Relaxed structures from a DFT study of a Si vacancy near the interface of pseudomorphic Si0.75Ge0.25 on Si(001)

They can include metastable forms and reference structures, such as a clean host or a free molecule. Learned potentials proposed many of the starting structures, and made any amorphous part.

A periodic cell (Ge30Si209, charge -1, net moment 1 μB), relaxed in HSE06:
239
Lattice="12.174 0 0 0 12.174 0 0 0 32.9198" pbc="T T T"
Si 7.912 0.597 0.686
Si 11.561 1.854 0.693
Si 3.034 3.031 0.711
Si 6.676 4.289 0.688
Ge 10.34 5.475 0.716
Si 1.827 6.684 0.71
Si 5.465 7.928 0.706
Ge 9.118 9.136 0.714
Ge 0.629 10.306 0.69
Si 4.267 11.565 0.715
Ge 0.005 0.023 2.094
Si 3.651 1.214 2.086
Ge 7.302 2.442 2.086
Si 10.962 3.631 2.112
Si 2.398 4.849 2.066
Si 6.099 6.111 2.058
Si 9.744 7.31 2.128
Si 1.224 8.477 2.117
Si 4.847 9.739 2.095
Si 8.462 10.979 2.094
Ge 4.239 5.501 3.448
Si 7.901 6.714 3.447
Si 1.854 0.613 3.48
Si 5.458 1.798 3.471
Si 9.153 3.029 3.488
Si 0.592 4.279 3.472
Si 11.572 7.896 3.491
Si 3.028 9.14 3.482
Si 6.658 10.355 3.473
Ge 10.294 11.569 3.511
Si 7.28 8.519 4.806
Si 2.447 10.979 4.847
Si 6.071 0.005 4.855
Si 9.701 1.245 4.914
Ge 1.191 2.436 4.888
Ge 4.853 3.627 4.892
Ge 8.519 4.88 4.867
Si 12.165 6.079 4.876
Si 3.597 7.323 4.859
Si 10.958 9.708 4.851
Si 7.865 0.644 6.246
Si 1.807 6.69 6.249
Ge 5.465 7.888 6.231
Ge 9.116 9.081 6.23
Si 4.242 11.622 6.224
Si 11.511 1.831 6.297
Si 3.011 3.055 6.306
Si 6.691 4.256 6.282
Si 10.366 5.465 6.274
Ge 0.596 10.378 6.257
Si 3.632 1.232 7.646
Si 7.28 2.446 7.645
Si 2.407 4.882 7.649
Si 9.698 7.243 7.648
Si 1.189 8.505 7.616
Ge 4.859 9.792 7.631
Ge 8.512 10.979 7.646
Si 12.137 0.041 7.686
Si 10.932 3.653 7.671
Si 6.061 6.051 7.653
Si 1.807 0.644 9.022
Si 5.452 1.867 9.008
Si 9.094 3.036 9.033
Si 0.59 4.271 9.03
Si 4.239 5.447 9.018
Si 7.882 6.639 9.014
Ge 11.529 7.918 9.032
Ge 2.984 9.155 9.044
Si 6.684 10.36 9.044
Si 10.329 11.598 9.077
Ge 6.089 0.045 10.413
Si 9.668 1.236 10.439
Si 1.225 2.463 10.399
Si 4.834 3.65 10.421
Si 8.458 4.836 10.41
Si -0.001 6.076 10.418
Ge 3.631 7.265 10.446
Ge 7.283 8.493 10.416
Si 10.921 9.769 10.437
Si 2.353 11.009 10.416
Ge 11.555 1.804 11.785
Si 3.014 3.067 11.806
Si 6.644 4.258 11.81
Ge 10.307 5.494 11.785
Si 1.78 6.662 11.832
Si 5.465 7.864 11.846
Si 9.106 9.167 11.809
Si 0.575 10.35 11.792
Ge 4.197 11.625 11.812
Si 7.868 0.674 11.882
Si 1.213 8.529 13.137
Si 3.555 1.27 13.228
Si 2.405 4.861 13.212
Si 6.05 6.048 13.227
Si 9.673 7.339 13.166
Ge 4.859 9.737 13.195
Si 8.491 10.982 13.179
Si 12.153 12.134 13.19
Si 7.183 2.495 13.274
Ge 10.958 3.651 13.254
Ge 11.541 7.928 14.531
Si 2.993 9.149 14.544
Si 10.322 11.552 14.529
Si 1.754 0.614 14.57
Si 9.049 3.076 14.574
Si 0.683 4.149 14.639
Si 4.204 5.482 14.615
Si 7.879 6.713 14.555
Si 6.695 10.397 14.576
Ge 5.267 1.971 14.773
Ge 9.715 1.22 15.926
Si 8.462 4.891 15.935
Ge 0.027 6.039 15.931
Si 3.643 7.363 15.888
Si 7.298 8.552 15.916
Si 10.939 9.768 15.93
Si 2.411 10.964 15.893
Si 6.035 0.017 15.96
Ge 1.504 2.407 16.151
Si 4.504 3.857 16.334
Si 7.865 0.607 17.311
Si 11.616 1.81 17.258
Si 6.628 4.301 17.318
Si 10.319 5.448 17.297
Si 1.902 6.679 17.284
Si 5.478 7.931 17.271
Si 9.128 9.133 17.284
Si 0.611 10.341 17.273
Si 4.214 11.565 17.291
Si 2.788 4.735 18.305
Si 3.58 1.291 18.518
Si 7.295 2.46 18.644
Si 11.007 3.62 18.617
Si 9.771 7.306 18.635
Si 1.25 8.508 18.628
Si 4.865 9.745 18.637
Si 8.513 10.954 18.65
Si 12.172 12.163 18.64
Si 6.151 6.145 18.672
Si 0.823 4.191 19.776
Si 5.428 1.827 19.936
Si 1.857 0.592 19.957
Si 9.163 3.037 19.983
Si 4.311 5.477 19.956
Si 7.968 6.725 20.019
Si 11.61 7.892 19.98
Si 3.058 9.123 19.998
Si 6.691 10.347 20.002
Si 10.355 11.545 19.996
Si 0.119 6.011 21.229
Si 6.08 0.019 21.328
Si 9.753 1.208 21.348
Si 1.261 2.429 21.294
Si 4.896 3.65 21.327
Si 8.559 4.863 21.344
Si 3.669 7.285 21.332
Si 10.979 9.717 21.348
Si 2.452 10.953 21.342
Si 7.325 8.534 21.37
Si 10.436 5.448 22.64
Si 7.919 0.604 22.698
Si 11.599 1.833 22.675
Si 3.066 3.04 22.686
Si 6.722 4.249 22.696
Si 1.85 6.675 22.687
Si 5.494 7.897 22.703
Si 9.158 9.127 22.719
Si 0.627 10.342 22.703
Si 4.275 11.563 22.703
Si 9.792 7.273 24.03
Si 0.021 0.005 24.052
Si 3.667 1.218 24.061
Si 7.323 2.427 24.066
Si 10.986 3.644 24.053
Si 2.455 4.857 24.059
Si 6.109 6.072 24.062
Si 1.233 8.506 24.052
Si 4.884 9.73 24.059
Si 8.539 10.957 24.069
Si 1.841 0.609 25.424
Si 5.493 1.82 25.425
Si 9.153 3.039 25.419
Si 0.629 4.256 25.426
Si 4.279 5.468 25.423
Si 7.953 6.676 25.403
Si 11.585 7.904 25.422
Si 3.057 9.121 25.418
Si 6.711 10.338 25.424
Si 10.367 11.574 25.423
Si 9.755 1.218 26.794
Si 1.23 2.432 26.793
Si 4.882 3.643 26.79
Si 8.537 4.857 26.787
Si 0.014 6.08 26.791
Si 3.666 7.296 26.782
Si 7.332 8.505 26.772
Si 10.971 9.737 26.78
Si 2.446 10.951 26.782
Si 6.096 12.165 26.787
Si 5.498 7.901 28.137
Si 9.144 9.129 28.147
Si 0.621 10.345 28.147
Si 7.92 0.606 28.15
Si 11.578 1.828 28.16
Si 3.056 3.04 28.156
Si 6.705 4.253 28.152
Si 10.357 5.47 28.153
Si 1.84 6.693 28.151
Si 4.268 11.56 28.151
Si 3.658 1.214 29.52
Si 7.305 2.426 29.52
Si 10.963 3.65 29.529
Si 2.444 4.868 29.517
Si 6.087 6.079 29.513
Si 9.741 7.298 29.51
Si 1.228 8.52 29.514
Si 4.883 9.726 29.502
Si 8.528 10.955 29.515
Si 0.012 12.17 29.515
Si 1.832 0.606 30.885
Si 5.478 1.824 30.893
Si 9.128 3.037 30.885
Si 0.621 4.263 30.885
Si 4.261 5.478 30.889
Si 7.907 6.696 30.872
Si 11.569 7.906 30.867
Si 3.062 9.121 30.875
Si 6.696 10.347 30.876
Si 10.356 11.571 30.875
Si 8.493 4.865 32.232
Si 0.019 6.096 32.242
Si 7.273 8.513 32.236
Si 10.953 9.732 32.214
Si 2.477 10.956 32.233
Si 9.742 1.215 32.255
Si 1.22 2.434 32.251
Si 4.855 3.651 32.259
Si 3.649 7.302 32.262
Si 6.086 12.167 32.253

A periodic cell (Ge30Si209, charge -2), relaxed in HSE06:
239
Lattice="12.174 0 0 0 12.174 0 0 0 32.9198" pbc="T T T"
Si 7.919 0.601 0.689
Si 11.568 1.857 0.695
Si 3.041 3.032 0.711
Si 6.683 4.29 0.691
Ge 10.348 5.478 0.718
Si 1.834 6.685 0.709
Si 5.474 7.927 0.708
Ge 9.124 9.138 0.717
Ge 0.634 10.309 0.693
Si 4.274 11.565 0.717
Ge 0.024 0.03 2.096
Si 3.671 1.219 2.086
Ge 7.324 2.449 2.091
Si 10.983 3.639 2.115
Si 2.418 4.853 2.066
Si 6.12 6.114 2.062
Si 9.765 7.315 2.13
Si 1.244 8.481 2.116
Si 4.87 9.741 2.095
Si 8.482 10.985 2.097
Si 1.879 0.616 3.479
Si 5.483 1.8 3.473
Si 9.182 3.037 3.492
Si 0.619 4.284 3.474
Ge 4.263 5.501 3.45
Si 7.927 6.715 3.451
Si 11.598 7.901 3.492
Si 3.056 9.14 3.478
Si 6.685 10.356 3.476
Ge 10.319 11.575 3.514
Si 7.321 8.522 4.811
Si 2.49 10.982 4.84
Si 6.109 0.011 4.856
Si 9.744 1.256 4.917
Ge 1.232 2.444 4.888
Ge 4.892 3.632 4.896
Ge 8.561 4.888 4.878
Si 0.032 6.089 4.88
Si 3.633 7.326 4.859
Si 10.998 9.718 4.85
Si 7.909 0.653 6.243
Ge 5.504 7.889 6.23
Ge 9.165 9.082 6.234
Ge 0.647 10.381 6.249
Si 4.284 11.626 6.222
Si 11.561 1.838 6.301
Si 3.054 3.058 6.309
Si 6.734 4.26 6.288
Si 10.417 5.473 6.284
Si 1.851 6.697 6.256
Si 3.689 1.238 7.648
Si 7.334 2.45 7.65
Si 1.245 8.518 7.621
Ge 4.907 9.797 7.625
Ge 8.571 10.99 7.637
Si 0.042 0.047 7.677
Si 10.998 3.663 7.68
Si 2.462 4.888 7.654
Si 6.114 6.059 7.656
Si 9.767 7.254 7.663
Si 1.876 0.655 9.037
Si 5.507 1.871 9.014
Si 9.159 3.041 9.03
Si 4.295 5.451 9.022
Si 7.943 6.652 9.009
Si 6.74 10.368 9.024
Si 10.415 11.59 9.046
Si 0.661 4.275 9.05
Ge 11.609 7.917 9.06
Ge 3.037 9.175 9.052
Ge 6.149 0.037 10.407
Si 9.774 1.221 10.397
Si 1.318 2.476 10.427
Si 4.908 3.66 10.428
Si 8.521 4.849 10.398
Ge 3.688 7.28 10.438
Ge 7.348 8.517 10.401
Si 10.994 9.785 10.444
Si 2.433 11.032 10.441
Si 0.101 6.076 10.458
Si 7.988 0.638 11.806
Ge 11.633 1.811 11.78
Si 6.726 4.266 11.805
Ge 10.37 5.51 11.776
Si 5.526 7.884 11.813
Si 9.174 9.174 11.802
Si 0.647 10.368 11.809
Si 3.113 3.084 11.851
Si 1.9 6.65 11.89
Ge 4.275 11.654 11.856
Si 1.27 8.535 13.149
Si 7.346 2.435 13.159
Ge 11.023 3.667 13.233
Si 6.098 6.086 13.189
Si 9.722 7.347 13.162
Ge 4.906 9.723 13.203
Si 8.561 10.982 13.176
Si 0.072 12.166 13.213
Si 3.759 1.34 13.299
Si 2.627 4.88 13.313
Si 9.111 3.099 14.543
Si 7.924 6.686 14.525
Ge 11.575 7.947 14.527
Si 10.387 11.58 14.54
Si 1.907 0.632 14.563
Si 0.736 4.27 14.565
Si 3.034 9.126 14.572
Si 6.756 10.356 14.569
Ge 5.594 2.072 14.785
Si 4.495 5.392 14.781
Si 6.121 -0.001 15.903
Ge 9.758 1.254 15.929
Si 8.203 4.79 15.896
Ge 12.114 6.04 15.95
Si 3.643 7.293 15.892
Si 7.291 8.498 15.902
Si 10.945 9.774 15.932
Si 2.456 10.965 15.919
Ge 1.442 2.496 15.999
Si 5.821 4.039 16.694
Si 10.139 5.398 17.229
Si 7.886 0.604 17.319
Si 11.646 1.866 17.305
Si 3.416 3.174 17.346
Si 1.831 6.678 17.301
Si 5.44 7.916 17.274
Si 9.108 9.116 17.267
Si 0.612 10.364 17.275
Si 4.282 11.586 17.275
Si 7.086 2.525 18.429
Si 5.94 5.917 18.426
Si 12.162 0.004 18.645
Si 10.873 3.648 18.628
Si 9.672 7.256 18.603
Si 1.194 8.514 18.628
Si 4.848 9.746 18.628
Si 8.5 10.937 18.638
Si 3.65 1.23 18.654
Si 2.415 4.848 18.669
Si 8.967 3.028 19.869
Si 7.78 6.6 19.859
Si 1.812 0.608 19.993
Si 5.48 1.796 19.995
Si 0.544 4.26 19.975
Si 4.228 5.498 19.998
Si 11.515 7.886 19.961
Si 3.019 9.131 19.992
Si 6.669 10.329 19.997
Si 10.32 11.554 19.987
Si 9.656 1.232 21.287
Si 1.172 2.436 21.337
Si 4.839 3.641 21.329
Si 8.46 4.846 21.287
Si 12.136 6.082 21.344
Si 7.249 8.447 21.285
Si 10.922 9.715 21.334
Si 3.623 7.308 21.362
Si 2.408 10.953 21.354
Si 6.07 12.155 21.363
Si 7.891 0.591 22.71
Si 11.499 1.824 22.666
Si 3.01 3.043 22.693
Si 6.662 4.248 22.693
Si 10.29 5.463 22.67
Si 1.79 6.693 22.707
Si 5.452 7.906 22.71
Si 9.078 9.087 22.665
Si 0.574 10.332 22.701
Si 4.236 11.556 22.714
Si 12.127 -0.001 24.042
Si 10.916 3.647 24.046
Si 8.496 10.924 24.049
Si 3.62 1.217 24.061
Si 7.278 2.426 24.061
Si 2.406 4.864 24.063
Si 6.062 6.073 24.064
Si 9.704 7.285 24.05
Si 1.187 8.515 24.073
Si 4.849 9.732 24.073
Si 1.787 0.606 25.412
Si 5.451 1.82 25.423
Si 9.103 3.034 25.425
Si 0.574 4.254 25.415
Si 4.235 5.47 25.426
Si 7.888 6.684 25.428
Si 11.53 7.9 25.422
Si 3.02 9.123 25.429
Si 6.676 10.34 25.43
Si 10.319 11.545 25.418
Si 9.718 1.205 26.785
Si 1.192 2.432 26.783
Si 4.85 3.646 26.789
Si 8.501 4.859 26.792
Si 12.15 6.079 26.788
Si 3.633 7.298 26.789
Si 7.289 8.514 26.791
Si 10.937 9.729 26.79
Si 2.412 10.958 26.781
Si 6.067 12.171 26.789
Si 3.025 3.039 28.149
Si 5.463 7.905 28.15
Si 0.595 10.342 28.149
Si 7.893 0.605 28.154
Si 11.547 1.82 28.152
Si 6.675 4.253 28.156
Si 10.328 5.468 28.155
Si 1.808 6.691 28.15
Si 9.114 9.127 28.157
Si 4.24 11.564 28.151
Si 3.642 1.219 29.519
Si 7.29 2.429 29.523
Si 10.946 3.647 29.525
Si 2.426 4.869 29.515
Si 6.07 6.081 29.518
Si 9.726 7.297 29.515
Si 1.213 8.521 29.516
Si 4.862 9.735 29.508
Si 8.511 10.958 29.521
Si 12.17 12.171 29.514
Si 1.821 0.606 30.885
Si 5.466 1.825 30.894
Si 9.118 3.037 30.886
Si 0.609 4.26 30.882
Si 4.248 5.477 30.89
Si 7.896 6.695 30.877
Si 11.558 7.906 30.87
Si 3.048 9.123 30.88
Si 6.683 10.349 30.88
Si 10.345 11.572 30.878
Si 8.496 4.868 32.236
Si 0.021 6.097 32.241
Si 7.275 8.517 32.238
Si 10.955 9.736 32.216
Si 2.477 10.96 32.236
Si 9.745 1.219 32.257
Si 1.221 2.437 32.251
Si 4.857 3.654 32.261
Si 3.651 7.305 32.263
Si 6.087 12.172 32.256

A periodic cell (Ge30Si209, charge -2), relaxed in HSE06:
239
Lattice="12.174 0 0 0 12.174 0 0 0 32.9198" pbc="T T T"
Si 7.911 0.595 0.689
Si 11.559 1.849 0.696
Si 3.033 3.027 0.714
Si 6.676 4.285 0.691
Ge 10.34 5.47 0.72
Si 1.826 6.679 0.713
Si 5.465 7.924 0.709
Ge 9.117 9.132 0.718
Ge 0.627 10.303 0.695
Si 4.266 11.562 0.719
Ge -0.001 0.017 2.099
Si 3.646 1.208 2.09
Ge 7.297 2.437 2.091
Si 10.955 3.622 2.117
Si 2.392 4.841 2.07
Si 6.095 6.103 2.061
Si 9.74 7.303 2.131
Si 1.219 8.47 2.119
Si 4.843 9.733 2.096
Si 8.458 10.974 2.097
Si 7.897 6.702 3.449
Si 1.849 0.603 3.485
Si 5.453 1.788 3.476
Si 9.147 3.017 3.495
Si 0.586 4.265 3.476
Ge 4.234 5.489 3.45
Si 11.567 7.883 3.493
Si 3.024 9.13 3.482
Si 6.654 10.346 3.475
Ge 10.289 11.558 3.517
Si 7.273 8.505 4.807
Si 2.443 10.965 4.848
Si 9.691 1.229 4.923
Ge 1.181 2.423 4.896
Ge 4.844 3.614 4.898
Ge 8.509 4.867 4.874
Si 12.153 6.063 4.879
Si 3.588 7.309 4.859
Si 10.952 9.694 4.853
Si 6.064 12.166 4.86
Si 1.798 6.667 6.246
Ge 5.456 7.871 6.229
Ge 9.109 9.06 6.231
Si 4.237 11.607 6.227
Si 7.856 0.621 6.259
Si 11.499 1.814 6.307
Si 3.002 3.038 6.313
Si 6.682 4.239 6.289
Si 10.355 5.449 6.282
Ge 0.592 10.36 6.256
Si 1.179 8.479 7.609
Ge 4.852 9.772 7.63
Si 12.13 0.017 7.688
Si 3.622 1.212 7.652
Si 7.267 2.425 7.653
Si 10.916 3.636 7.683
Si 2.395 4.864 7.655
Si 6.044 6.034 7.655
Si 9.681 7.224 7.656
Ge 8.501 10.946 7.658
Si 1.795 0.622 9.028
Si 5.441 1.841 9.017
Si 9.076 3.017 9.047
Si 0.578 4.251 9.037
Si 4.228 5.422 9.025
Si 7.859 6.62 9.021
Ge 11.52 7.897 9.03
Ge 2.975 9.125 9.031
Si 6.673 10.315 9.058
Si 10.326 11.566 9.078
Ge 6.085 0.007 10.408
Si 9.663 1.203 10.433
Si 1.216 2.444 10.407
Si 4.82 3.625 10.431
Si 8.415 4.819 10.42
Si 12.158 6.06 10.422
Ge 3.623 7.247 10.446
Si 10.911 9.738 10.446
Si 2.342 10.97 10.402
Ge 7.249 8.446 10.456
Ge 11.538 1.79 11.788
Si 3.005 3.036 11.818
Si 6.616 4.222 11.845
Ge 10.269 5.492 11.769
Si 1.772 6.655 11.825
Si 9.095 9.13 11.819
Si 0.569 10.328 11.795
Ge 4.19 11.564 11.786
Si 7.871 0.638 11.871
Si 5.434 7.779 11.905
Si 3.614 1.216 13.192
Ge 10.878 3.648 13.228
Si 2.401 4.864 13.198
Si 9.629 7.302 13.192
Si 1.203 8.512 13.15
Ge 4.851 9.693 13.205
Si 8.499 10.955 13.178
Si 12.162 12.124 13.19
Si 7.159 2.425 13.266
Si 5.94 5.939 13.332
Si 1.803 0.6 14.527
Si 0.602 4.216 14.539
Ge 11.513 7.922 14.537
Si 10.33 11.554 14.532
Si 8.999 3.058 14.579
Si 7.822 6.64 14.578
Si 2.99 9.111 14.573
Si 6.715 10.336 14.57
Ge 5.27 1.955 14.78
Si 4.105 5.26 14.796
Ge 9.781 1.247 15.929
Ge 1.541 2.526 15.944
Ge 12.143 6.038 15.948
Si 3.608 7.284 15.903
Si 7.286 8.5 15.921
Si 10.94 9.774 15.934
Si 2.448 10.974 15.901
Si 6.098 12.159 15.899
Si 8.309 4.811 15.985
Si 3.978 3.425 16.698
Si 11.719 1.893 17.244
Si 7.904 0.614 17.296
Si 6.384 4.169 17.329
Si 10.23 5.429 17.289
Si 1.838 6.71 17.326
Si 5.451 7.897 17.274
Si 9.12 9.127 17.279
Si 0.622 10.382 17.266
Si 4.29 11.58 17.275
Si 3.811 1.432 18.403
Si 2.664 4.813 18.44
Si 0.065 0.057 18.615
Si 11.018 3.66 18.627
Si 9.749 7.304 18.635
Si 1.229 8.558 18.635
Si 4.881 9.744 18.625
Si 8.542 10.967 18.639
Si 7.331 2.46 18.654
Si 6.104 6.092 18.659
Si 1.97 0.725 19.846
Si 0.769 4.274 19.856
Si 5.516 1.817 19.989
Si 9.188 3.048 19.981
Si 4.275 5.522 20.002
Si 7.934 6.714 20
Si 11.59 7.923 19.982
Si 3.064 9.157 19.994
Si 6.713 10.353 19.994
Si 10.399 11.589 19.969
Si 9.775 1.224 21.347
Si 1.279 2.464 21.283
Si 4.905 3.669 21.329
Si 8.563 4.875 21.339
Si 0.086 6.071 21.278
Si 10.989 9.76 21.337
Si 2.489 11.045 21.276
Si 6.116 0.007 21.358
Si 3.671 7.334 21.365
Si 7.33 8.537 21.36
Si 7.948 0.614 22.709
Si 11.624 1.845 22.668
Si 3.078 3.063 22.688
Si 6.729 4.268 22.698
Si 10.417 5.481 22.663
Si 1.849 6.715 22.706
Si 5.503 7.931 22.718
Si 9.164 9.151 22.708
Si 0.662 10.397 22.66
Si 4.286 11.581 22.706
Si 0.035 0.022 24.049
Si 10.998 3.661 24.045
Si 9.787 7.306 24.04
Si 1.244 8.559 24.043
Si 3.676 1.238 24.061
Si 7.333 2.443 24.064
Si 2.461 4.882 24.06
Si 6.118 6.094 24.064
Si 4.89 9.756 24.073
Si 8.552 10.969 24.078
Si 1.852 0.624 25.426
Si 5.503 1.835 25.425
Si 9.166 3.052 25.415
Si 0.636 4.273 25.424
Si 4.287 5.486 25.424
Si 7.954 6.701 25.412
Si 11.595 7.937 25.415
Si 3.063 9.142 25.427
Si 6.718 10.36 25.433
Si 10.383 11.583 25.425
Si 6.103 0.009 26.794
Si 9.763 1.23 26.791
Si 1.236 2.446 26.792
Si 4.889 3.658 26.789
Si 8.545 4.873 26.784
Si 0.021 6.103 26.782
Si 3.669 7.311 26.785
Si 7.331 8.524 26.782
Si 10.977 9.752 26.789
Si 2.452 10.968 26.79
Si 10.366 5.485 28.148
Si 5.499 7.913 28.143
Si 7.929 0.617 28.153
Si 11.585 1.837 28.16
Si 3.063 3.05 28.156
Si 6.713 4.264 28.151
Si 1.844 6.703 28.152
Si 9.148 9.141 28.152
Si 0.627 10.355 28.154
Si 4.274 11.572 28.158
Si 0.014 0.005 29.518
Si 3.661 1.223 29.524
Si 7.309 2.436 29.521
Si 10.967 3.661 29.526
Si 2.446 4.875 29.517
Si 6.089 6.086 29.514
Si 9.743 7.305 29.512
Si 1.231 8.527 29.518
Si 4.883 9.735 29.509
Si 8.53 10.964 29.519
Si 1.834 0.61 30.889
Si 5.482 1.829 30.895
Si 9.132 3.043 30.885
Si 0.624 4.266 30.886
Si 4.264 5.481 30.89
Si 7.91 6.699 30.874
Si 11.571 7.908 30.87
Si 3.063 9.124 30.881
Si 6.698 10.351 30.88
Si 10.358 11.575 30.879
Si 8.493 4.866 32.234
Si 0.018 6.096 32.244
Si 7.273 8.514 32.239
Si 10.952 9.733 32.217
Si 2.474 10.957 32.237
Si 9.741 1.217 32.256
Si 1.218 2.435 32.254
Si 4.855 3.651 32.262
Si 3.649 7.301 32.265
Si 6.085 12.169 32.256

A periodic cell (Ge30Si209, charge -1, net moment 1 μB), relaxed in HSE06:
239
Lattice="12.174 0 0 0 12.174 0 0 0 32.9198" pbc="T T T"
Si 7.915 0.598 0.683
Si 11.565 1.853 0.689
Si 3.039 3.029 0.708
Si 6.68 4.287 0.685
Ge 10.345 5.473 0.712
Si 1.832 6.68 0.705
Si 5.471 7.925 0.703
Ge 9.121 9.134 0.71
Ge 0.632 10.305 0.687
Si 4.271 11.563 0.712
Ge 0.015 0.024 2.086
Si 3.662 1.213 2.079
Ge 7.312 2.443 2.082
Si 10.971 3.63 2.105
Si 2.407 4.846 2.059
Si 6.107 6.108 2.053
Si 9.753 7.308 2.119
Si 1.234 8.475 2.107
Si 4.858 9.736 2.086
Si 8.47 10.979 2.086
Ge 4.249 5.493 3.44
Si 7.912 6.709 3.436
Si 1.867 0.608 3.468
Si 5.471 1.795 3.463
Si 9.167 3.029 3.479
Si 0.604 4.272 3.461
Si 11.584 7.89 3.476
Si 3.042 9.133 3.467
Si 6.67 10.352 3.462
Ge 10.306 11.567 3.498
Si 6.09 0.002 4.844
Si 3.611 7.316 4.845
Si 7.296 8.515 4.79
Si 10.976 9.705 4.827
Si 2.469 10.972 4.826
Si 9.721 1.243 4.899
Ge 1.21 2.43 4.875
Ge 4.87 3.623 4.884
Ge 8.535 4.879 4.858
Si 0.006 6.074 4.859
Si 7.889 0.64 6.229
Si 1.821 6.679 6.23
Ge 5.482 7.879 6.209
Ge 9.138 9.077 6.204
Ge 0.621 10.365 6.226
Si 4.261 11.617 6.205
Si 11.534 1.82 6.28
Si 3.029 3.046 6.294
Si 6.711 4.249 6.271
Si 10.386 5.464 6.259
Si 3.654 1.222 7.63
Si 7.305 2.436 7.63
Si 10.959 3.648 7.645
Si 2.428 4.876 7.632
Si 6.085 6.048 7.635
Si 9.725 7.249 7.627
Si 1.206 8.495 7.589
Ge 4.883 9.785 7.602
Ge 8.547 10.973 7.62
Si -0.001 0.021 7.654
Si 1.828 0.629 9.002
Si 5.476 1.851 8.988
Si 9.131 3.024 9.006
Si 0.611 4.266 9.01
Si 4.264 5.44 8.994
Si 7.912 6.643 8.985
Ge 11.554 7.92 9.02
Ge 3.002 9.148 9.004
Si 6.716 10.348 9.003
Si 10.38 11.568 9.043
Ge 6.121 0.015 10.377
Si 9.729 1.206 10.383
Si 1.245 2.453 10.37
Si 4.866 3.642 10.39
Si 8.494 4.836 10.364
Si 0.026 6.075 10.398
Ge 3.659 7.272 10.407
Ge 7.317 8.498 10.388
Si 10.954 9.761 10.447
Si 2.379 10.988 10.388
Si 7.944 0.626 11.794
Ge 11.583 1.8 11.771
Si 3.04 3.042 11.762
Si 6.698 4.242 11.755
Ge 10.327 5.498 11.761
Si 1.815 6.673 11.794
Si 5.495 7.864 11.801
Si 9.13 9.149 11.811
Si 0.618 10.351 11.801
Ge 4.228 11.585 11.772
Si 7.266 2.425 13.138
Si 2.472 4.87 13.143
Si 1.243 8.514 13.14
Si 3.689 1.265 13.163
Ge 10.95 3.653 13.23
Si 6.054 6.034 13.154
Si 9.67 7.311 13.175
Ge 4.885 9.709 13.189
Si 8.529 10.977 13.168
Si 0.041 12.156 13.2
Si 1.902 0.599 14.525
Si 9.032 3.07 14.545
Si 0.691 4.25 14.536
Si 4.308 5.294 14.549
Si 7.842 6.673 14.544
Ge 11.543 7.931 14.521
Si 10.366 11.569 14.528
Ge 5.386 2.156 14.638
Si 3.037 9.063 14.566
Si 6.716 10.408 14.568
Si 6.079 0.113 15.86
Ge 9.79 1.262 15.921
Si 8.211 4.789 15.938
Ge 12.114 6.028 15.941
Si 3.656 7.183 15.869
Si 7.275 8.529 15.898
Si 10.946 9.772 15.926
Si 2.471 10.939 15.898
Ge 1.539 2.511 15.953
Si 7.896 0.619 17.285
Si 11.714 1.884 17.285
Si 3.585 3.228 17.317
Si 6.205 4.105 17.298
Si 10.161 5.404 17.266
Si 1.838 6.669 17.296
Si 5.445 7.888 17.257
Si 9.11 9.123 17.264
Si 0.628 10.363 17.261
Si 4.302 11.588 17.254
Si 0.031 0.017 18.63
Si 3.728 1.251 18.632
Si 7.246 2.434 18.641
Si 10.949 3.652 18.635
Si 6.029 6.058 18.639
Si 9.71 7.284 18.618
Si 1.226 8.523 18.62
Si 4.868 9.739 18.611
Si 8.512 10.956 18.628
Si 2.503 4.867 18.658
Si 1.86 0.643 19.972
Si 9.11 3.038 19.977
Si 0.624 4.264 19.973
Si 7.888 6.672 19.978
Si 11.56 7.901 19.965
Si 3.046 9.145 19.989
Si 6.691 10.332 19.992
Si 10.354 11.57 19.972
Si 5.502 1.783 20.064
Si 4.25 5.526 20.069
Si 9.726 1.21 21.342
Si 1.217 2.443 21.347
Si 8.522 4.863 21.348
Si 0.014 6.091 21.34
Si 7.295 8.505 21.348
Si 10.957 9.735 21.331
Si 2.447 10.978 21.341
Si 4.873 3.652 21.37
Si 3.643 7.347 21.399
Si 6.101 12.134 21.398
Si 7.927 0.592 22.732
Si 11.559 1.826 22.701
Si 3.04 3.049 22.72
Si 6.702 4.256 22.724
Si 10.356 5.477 22.7
Si 1.815 6.711 22.73
Si 5.483 7.925 22.738
Si 9.132 9.123 22.7
Si 0.611 10.355 22.694
Si 4.258 11.556 22.735
Si 12.171 0 24.066
Si 3.649 1.22 24.079
Si 7.31 2.427 24.08
Si 10.958 3.652 24.069
Si 2.432 4.876 24.079
Si 6.091 6.085 24.082
Si 9.744 7.301 24.067
Si 1.209 8.537 24.08
Si 4.871 9.741 24.1
Si 8.533 10.941 24.085
Si 1.821 0.609 25.434
Si 5.479 1.824 25.438
Si 9.135 3.041 25.437
Si 0.606 4.262 25.437
Si 4.261 5.478 25.439
Si 7.92 6.694 25.436
Si 11.56 7.918 25.439
Si 3.039 9.13 25.445
Si 6.702 10.349 25.448
Si 10.355 11.561 25.442
Si 6.088 0.002 26.804
Si 9.743 1.216 26.802
Si 1.216 2.436 26.799
Si 4.87 3.65 26.798
Si 8.523 4.865 26.799
Si 12.172 6.089 26.798
Si 3.65 7.302 26.799
Si 7.31 8.518 26.801
Si 10.958 9.739 26.807
Si 2.433 10.96 26.8
Si 7.913 0.61 28.163
Si 11.568 1.828 28.165
Si 3.046 3.043 28.159
Si 6.694 4.257 28.16
Si 10.347 5.474 28.161
Si 1.826 6.695 28.16
Si 5.48 7.908 28.155
Si 9.131 9.132 28.166
Si 0.613 10.347 28.164
Si 4.26 11.566 28.163
Si 0.006 0 29.523
Si 3.653 1.22 29.526
Si 7.301 2.432 29.526
Si 10.958 3.652 29.53
Si 2.437 4.87 29.52
Si 6.08 6.082 29.52
Si 9.735 7.299 29.52
Si 1.223 8.522 29.523
Si 4.874 9.734 29.514
Si 8.521 10.96 29.526
Si 1.83 0.608 30.888
Si 5.475 1.826 30.895
Si 9.126 3.039 30.887
Si 0.618 4.262 30.885
Si 4.257 5.478 30.891
Si 7.903 6.695 30.877
Si 11.565 7.906 30.872
Si 3.057 9.123 30.883
Si 6.691 10.349 30.882
Si 10.353 11.573 30.88
Si 1.222 2.436 32.25
Si 8.495 4.865 32.233
Si 0.022 6.095 32.24
Si 7.275 8.514 32.236
Si 10.954 9.733 32.215
Si 2.477 10.958 32.234
Si 9.744 1.218 32.255
Si 4.857 3.652 32.259
Si 3.652 7.301 32.262
Si 6.087 12.17 32.254
